Relaxed structures from a DFT study of SiClF3 adsorbed on Ni/Si-terminated NiSi(010) (axes b < a < c)

They can include metastable forms and reference structures, such as a clean host or a free molecule. Learned potentials proposed many of the starting structures, and made any amorphous part.

A slab (ClF3Ni40Si41), relaxed in rev-vdW-DF2 with the first 32 atoms held:
85
Lattice="11.2008 0 0 -5.6004 10.3126 0 0 0 25" pbc="T T F"
Ni 1.742 0.04 6
Ni 7.342 0.04 6
Si -0.473 0.931 6
Si 5.128 0.931 6
Ni 1.058 2.618 6
Ni 6.659 2.618 6
Si 3.273 3.509 6
Si 8.873 3.509 6
Ni 1.742 5.196 6
Ni 7.343 5.196 6
Si -0.473 6.087 6
Si 5.128 6.087 6
Ni 1.058 7.774 6
Ni 6.659 7.774 6
Si -2.328 8.666 6
Si 3.273 8.666 6
Si 2.328 1.647 7.682
Si 7.928 1.647 7.682
Ni -1.058 2.538 7.682
Ni 4.542 2.538 7.682
Si 0.473 4.225 7.682
Si 6.073 4.225 7.682
Ni -1.742 5.117 7.682
Ni 3.858 5.117 7.682
Si -3.273 6.803 7.682
Si 2.328 6.803 7.682
Ni -1.058 7.695 7.682
Ni 4.542 7.695 7.682
Si 0.473 9.382 7.682
Si 6.073 9.382 7.682
Ni -1.742 10.273 7.682
Ni 3.858 10.273 7.682
Si 5.139 0.941 9.349
Si -0.461 6.096 9.349
Si 5.138 6.096 9.35
Si -2.336 8.671 9.35
Ni 1.746 0.049 9.357
Ni 7.347 0.049 9.359
Si -0.463 0.939 9.352
Ni 1.057 2.631 9.357
Ni 6.659 2.632 9.358
Si 3.265 3.518 9.35
Si 8.867 3.517 9.352
Ni 1.746 5.206 9.357
Ni 7.347 5.206 9.357
Ni 1.058 7.787 9.357
Ni 6.658 7.787 9.357
Si 3.267 8.674 9.352
Si 2.335 1.644 11.042
Si 7.938 1.644 11.043
Ni -1.074 2.547 11.028
Ni 4.524 2.548 11.024
Si 0.466 4.221 11.042
Si 6.065 4.224 11.04
Ni -1.723 5.128 11.024
Ni 3.876 5.128 11.026
Si -3.266 6.8 11.043
Si 2.334 6.8 11.044
Ni -1.077 7.7 11.025
Ni 4.525 7.702 11.025
Si 0.462 9.373 11.038
Si 6.068 9.375 11.041
Ni -1.726 10.282 11.02
Ni 3.878 10.283 11.031
Ni 1.743 0.072 12.581
Ni 7.335 0.071 12.575
Si 5.204 0.916 12.65
Ni 1.064 2.655 12.584
Ni 6.659 2.654 12.577
Ni 1.739 5.229 12.584
Ni 7.338 5.231 12.582
Ni 1.059 7.81 12.584
Ni 6.662 7.81 12.585
Si -0.386 0.916 12.661
Si 3.195 3.492 12.67
Si 8.793 3.496 12.667
Si -0.394 6.072 12.665
Si 5.205 6.074 12.666
Si -2.405 8.646 12.67
Si 3.192 8.646 12.668
F 8.253 0.934 15.613
F 6.355 2.655 15.852
F 5.878 0.155 16.208
Si 6.943 1.302 16.418
Cl 7.373 1.502 18.374

A slab (ClF3Ni40Si41), relaxed in rev-vdW-DF2 with the first 32 atoms held:
85
Lattice="11.2008 0 0 -5.6004 10.3126 0 0 0 25" pbc="T T F"
Ni 1.742 0.04 6
Ni 7.342 0.04 6
Si -0.473 0.931 6
Si 5.128 0.931 6
Ni 1.058 2.618 6
Ni 6.659 2.618 6
Si 3.273 3.509 6
Si 8.873 3.509 6
Ni 1.742 5.196 6
Ni 7.343 5.196 6
Si -0.473 6.087 6
Si 5.128 6.087 6
Ni 1.058 7.774 6
Ni 6.659 7.774 6
Si -2.328 8.666 6
Si 3.273 8.666 6
Si 2.328 1.647 7.682
Si 7.928 1.647 7.682
Ni -1.058 2.538 7.682
Ni 4.542 2.538 7.682
Si 0.473 4.225 7.682
Si 6.073 4.225 7.682
Ni -1.742 5.117 7.682
Ni 3.858 5.117 7.682
Si -3.273 6.803 7.682
Si 2.328 6.803 7.682
Ni -1.058 7.695 7.682
Ni 4.542 7.695 7.682
Si 0.473 9.382 7.682
Si 6.073 9.382 7.682
Ni -1.742 10.273 7.682
Ni 3.858 10.273 7.682
Si -0.46 0.937 9.348
Si 5.139 6.096 9.35
Si 3.264 8.673 9.349
Ni 1.748 0.049 9.356
Ni 7.346 0.049 9.356
Si 5.137 0.94 9.351
Ni 1.059 2.631 9.357
Ni 6.658 2.631 9.36
Si 3.266 3.516 9.352
Si 8.865 3.519 9.35
Ni 1.746 5.206 9.356
Ni 7.346 5.206 9.358
Si -0.462 6.096 9.351
Ni 1.057 7.788 9.357
Ni 6.659 7.787 9.358
Si -2.334 8.672 9.351
Si 2.333 1.641 11.045
Si 7.938 1.638 11.039
Ni -1.071 2.544 11.016
Ni 4.524 2.546 11.031
Si 0.468 4.222 11.04
Si 6.063 4.223 11.042
Ni -1.722 5.129 11.029
Ni 3.874 5.128 11.023
Si -3.266 6.799 11.046
Si 2.333 6.8 11.043
Ni -1.075 7.703 11.027
Ni 4.524 7.704 11.021
Si 0.466 9.376 11.042
Si 6.066 9.378 11.04
Ni -1.724 10.281 11.027
Ni 3.878 10.28 11.024
Ni 1.735 0.072 12.585
Ni 7.342 0.072 12.584
Ni 1.057 2.653 12.583
Ni 6.664 2.651 12.574
Si 8.796 3.486 12.648
Ni 1.739 5.23 12.584
Ni 7.337 5.227 12.585
Ni 1.063 7.811 12.586
Ni 6.658 7.811 12.581
Si -0.398 0.916 12.665
Si 5.209 0.913 12.663
Si 3.188 3.491 12.668
Si -0.391 6.075 12.666
Si 5.199 6.077 12.661
Si -2.409 8.648 12.671
Si 3.196 8.647 12.67
F 5.845 3.446 15.671
Cl 7.842 5.624 15.954
F 8.255 2.693 16.152
Si 7.168 3.793 16.465
F 6.842 3.75 18.008

A slab (ClF3Ni40Si41), relaxed in rev-vdW-DF2 with the first 32 atoms held:
85
Lattice="11.2008 0 0 -5.6004 10.3126 0 0 0 25" pbc="T T F"
Ni 1.742 0.04 6
Ni 7.342 0.04 6
Si -0.473 0.931 6
Si 5.128 0.931 6
Ni 1.058 2.618 6
Ni 6.659 2.618 6
Si 3.273 3.509 6
Si 8.873 3.509 6
Ni 1.742 5.196 6
Ni 7.343 5.196 6
Si -0.473 6.087 6
Si 5.128 6.087 6
Ni 1.058 7.774 6
Ni 6.659 7.774 6
Si -2.328 8.666 6
Si 3.273 8.666 6
Si 2.328 1.647 7.682
Si 7.928 1.647 7.682
Ni -1.058 2.538 7.682
Ni 4.542 2.538 7.682
Si 0.473 4.225 7.682
Si 6.073 4.225 7.682
Ni -1.742 5.117 7.682
Ni 3.858 5.117 7.682
Si -3.273 6.803 7.682
Si 2.328 6.803 7.682
Ni -1.058 7.695 7.682
Ni 4.542 7.695 7.682
Si 0.473 9.382 7.682
Si 6.073 9.382 7.682
Ni -1.742 10.273 7.682
Ni 3.858 10.273 7.682
Si 5.139 0.939 9.349
Si 5.139 6.096 9.349
Ni 1.746 0.049 9.357
Ni 7.347 0.049 9.357
Si -0.462 0.94 9.35
Ni 1.058 2.631 9.358
Ni 6.659 2.631 9.358
Si 3.265 3.517 9.35
Si 8.867 3.517 9.352
Ni 1.745 5.206 9.358
Ni 7.347 5.206 9.358
Si -0.463 6.096 9.351
Ni 1.058 7.788 9.357
Ni 6.659 7.787 9.356
Si -2.334 8.673 9.35
Si 3.266 8.673 9.351
Si 2.338 1.642 11.041
Si 7.933 1.64 11.044
Ni -1.076 2.546 11.028
Ni 4.526 2.545 11.021
Si 0.465 4.219 11.042
Si 6.063 4.223 11.039
Ni -1.724 5.129 11.029
Ni 3.876 5.128 11.023
Si -3.266 6.801 11.044
Si 2.335 6.802 11.043
Ni -1.075 7.703 11.026
Ni 4.525 7.703 11.025
Si 0.466 9.377 11.041
Si 6.068 9.374 11.039
Ni -1.723 10.281 11.024
Ni 3.877 10.282 11.026
Ni 1.742 0.071 12.58
Ni 7.337 0.072 12.585
Ni 1.065 2.652 12.58
Ni 6.655 2.653 12.58
Ni 1.742 5.229 12.58
Ni 7.334 5.232 12.581
Ni 1.064 7.812 12.585
Ni 6.661 7.81 12.585
Si -0.387 0.912 12.654
Si 5.204 0.915 12.665
Si 3.198 3.492 12.666
Si 8.782 3.494 12.657
Si -0.388 6.076 12.659
Si 5.202 6.075 12.665
Si -2.406 8.645 12.672
Si 3.196 8.649 12.671
F 0.926 2.855 15.867
F -1.094 4.435 15.948
F 9.75 1.894 16.009
Si -0.51 3.07 16.488
Cl -0.402 3.101 18.497

A slab (ClF3Ni40Si41), relaxed in rev-vdW-DF2 with the first 32 atoms held:
85
Lattice="11.2008 0 0 -5.6004 10.3126 0 0 0 25" pbc="T T F"
Ni 1.742 0.04 6
Ni 7.342 0.04 6
Si -0.473 0.931 6
Si 5.128 0.931 6
Ni 1.058 2.618 6
Ni 6.659 2.618 6
Si 3.273 3.509 6
Si 8.873 3.509 6
Ni 1.742 5.196 6
Ni 7.343 5.196 6
Si -0.473 6.087 6
Si 5.128 6.087 6
Ni 1.058 7.774 6
Ni 6.659 7.774 6
Si -2.328 8.666 6
Si 3.273 8.666 6
Si 2.328 1.647 7.682
Si 7.928 1.647 7.682
Ni -1.058 2.538 7.682
Ni 4.542 2.538 7.682
Si 0.473 4.225 7.682
Si 6.073 4.225 7.682
Ni -1.742 5.117 7.682
Ni 3.858 5.117 7.682
Si -3.273 6.803 7.682
Si 2.328 6.803 7.682
Ni -1.058 7.695 7.682
Ni 4.542 7.695 7.682
Si 0.473 9.382 7.682
Si 6.073 9.382 7.682
Ni -1.742 10.273 7.682
Ni 3.858 10.273 7.682
Si -0.461 0.94 9.349
Si 5.138 0.939 9.349
Si 8.865 3.515 9.349
Si -0.46 6.097 9.349
Ni 1.746 0.05 9.357
Ni 7.347 0.049 9.358
Ni 1.059 2.632 9.358
Ni 6.658 2.631 9.356
Si 3.266 3.518 9.351
Ni 1.747 5.205 9.356
Ni 7.346 5.205 9.355
Si 5.138 6.094 9.351
Ni 1.059 7.787 9.36
Ni 6.658 7.787 9.357
Si -2.335 8.673 9.351
Si 3.266 8.673 9.352
Si 2.334 1.644 11.043
Si 7.936 1.647 11.042
Ni -1.075 2.546 11.025
Ni 4.526 2.546 11.022
Si 0.466 4.221 11.041
Si 6.07 4.219 11.042
Ni -1.725 5.125 11.018
Ni 3.879 5.125 11.033
Si -3.266 6.798 11.042
Si 2.335 6.792 11.045
Ni -1.077 7.703 11.025
Ni 4.527 7.701 11.025
Si 0.461 9.381 11.039
Si 6.067 9.377 11.041
Ni -1.725 10.284 11.026
Ni 3.878 10.286 11.025
Ni 1.739 0.073 12.583
Ni 7.337 0.076 12.577
Ni 1.06 2.654 12.584
Ni 6.664 2.654 12.586
Ni 1.733 5.226 12.59
Ni 7.345 5.228 12.584
Ni 1.058 7.809 12.573
Ni 6.663 7.81 12.584
Si -0.393 0.917 12.663
Si 5.204 0.92 12.666
Si 3.194 3.485 12.668
Si 8.798 3.491 12.672
Si -0.403 6.07 12.659
Si 5.215 6.072 12.663
Si -2.407 8.648 12.669
Si 3.189 8.653 12.651
F 0.587 8.09 15.759
Cl 2.57 5.887 15.927
F 3.013 8.805 16.213
Si 1.921 7.704 16.513
F 1.629 7.701 18.064

A slab (ClF3Ni40Si41), relaxed in rev-vdW-DF2 with the first 32 atoms held:
85
Lattice="11.2008 0 0 -5.6004 10.3126 0 0 0 25" pbc="T T F"
Ni 1.742 0.04 6
Ni 7.342 0.04 6
Si -0.473 0.931 6
Si 5.128 0.931 6
Ni 1.058 2.618 6
Ni 6.659 2.618 6
Si 3.273 3.509 6
Si 8.873 3.509 6
Ni 1.742 5.196 6
Ni 7.343 5.196 6
Si -0.473 6.087 6
Si 5.128 6.087 6
Ni 1.058 7.774 6
Ni 6.659 7.774 6
Si -2.328 8.666 6
Si 3.273 8.666 6
Si 2.328 1.647 7.682
Si 7.928 1.647 7.682
Ni -1.058 2.538 7.682
Ni 4.542 2.538 7.682
Si 0.473 4.225 7.682
Si 6.073 4.225 7.682
Ni -1.742 5.117 7.682
Ni 3.858 5.117 7.682
Si -3.273 6.803 7.682
Si 2.328 6.803 7.682
Ni -1.058 7.695 7.682
Ni 4.542 7.695 7.682
Si 0.473 9.382 7.682
Si 6.073 9.382 7.682
Ni -1.742 10.273 7.682
Ni 3.858 10.273 7.682
Si -0.461 0.941 9.349
Si -0.462 6.096 9.35
Si 5.139 6.096 9.349
Si 3.264 8.671 9.35
Ni 1.747 0.049 9.358
Ni 7.346 0.049 9.357
Si 5.138 0.939 9.351
Ni 1.059 2.632 9.358
Ni 6.658 2.631 9.357
Si 3.266 3.517 9.352
Si 8.865 3.518 9.35
Ni 1.746 5.206 9.357
Ni 7.346 5.206 9.357
Ni 1.057 7.787 9.357
Ni 6.659 7.787 9.357
Si -2.334 8.674 9.352
Si 2.338 1.644 11.043
Si 7.935 1.644 11.042
Ni -1.077 2.548 11.024
Ni 4.527 2.546 11.027
Si 0.464 4.224 11.039
Si 6.067 4.221 11.041
Ni -1.724 5.128 11.026
Ni 3.877 5.128 11.024
Si -3.266 6.8 11.044
Si 2.334 6.8 11.043
Ni -1.075 7.702 11.026
Ni 4.524 7.7 11.025
Si 0.467 9.375 11.041
Si 6.064 9.373 11.038
Ni -1.722 10.283 11.031
Ni 3.874 10.282 11.019
Ni 1.735 0.071 12.576
Ni 7.343 0.072 12.582
Si -0.397 0.916 12.649
Ni 1.06 2.654 12.576
Ni 6.663 2.654 12.584
Ni 1.738 5.231 12.581
Ni 7.339 5.229 12.583
Ni 1.062 7.81 12.584
Ni 6.66 7.81 12.584
Si 5.213 0.916 12.662
Si 3.193 3.496 12.665
Si 8.794 3.492 12.67
Si -0.395 6.074 12.665
Si 5.207 6.072 12.664
Si -2.409 8.646 12.669
Si 3.195 8.646 12.67
F 2.598 0.993 15.646
F 0.732 2.762 15.777
F 0.197 0.29 16.233
Si 1.283 1.422 16.411
Cl 1.684 1.703 18.363
